Relaxed structures from a DFT study of a free-standing (100) film of 6 cation layers cut from non-polar orthorhombic (Pbcn) HfO2; indexed on a 4.9 × 5.7 × 5.2 Å cell, in-plane lattice relaxed, with areas as cut, bare

They can include metastable forms, forms that only their symmetry keeps from distorting, and reference structures, such as a clean host or a free molecule. Many lattices were held, and may come from another functional. Learned potentials proposed many of the starting structures, and made any amorphous part.

A film (12 Hf and 24 O atoms), relaxed in r2SCAN+rVV10 with the lattice free:
36
Lattice="5.3515 0 0 0 5.7779 0 0 0 28.1" pbc="T T F"
O 0.442 0.511 7.004
O 3.118 5.264 7.004
Hf 4.217 0.749 8.078
Hf 1.541 5.027 8.078
O 2.318 0.663 9.219
O 4.993 5.114 9.219
O 4.969 2.27 9.329
O 2.294 3.506 9.329
Hf 1.335 1.962 10.462
Hf 4.011 3.814 10.462
O 3.114 2.239 11.546
O 0.438 3.538 11.546
O 0.443 0.659 11.776
O 3.119 5.118 11.775
Hf 4.034 0.96 12.854
Hf 1.358 4.817 12.854
O 2.269 0.648 13.935
O 4.945 5.129 13.935
O 4.945 2.24 14.165
O 2.269 3.537 14.165
Hf 1.358 1.928 15.246
Hf 4.034 3.849 15.246
O 3.119 2.229 16.324
O 0.443 3.548 16.324
O 0.438 0.649 16.554
O 3.114 5.128 16.554
Hf 4.011 0.926 17.638
Hf 1.335 4.851 17.638
O 2.294 0.618 18.771
O 4.969 5.159 18.771
O 4.993 2.225 18.881
O 2.318 3.552 18.881
Hf 1.541 2.139 20.022
Hf 4.217 3.639 20.022
O 3.118 2.377 21.096
O 0.442 3.401 21.096
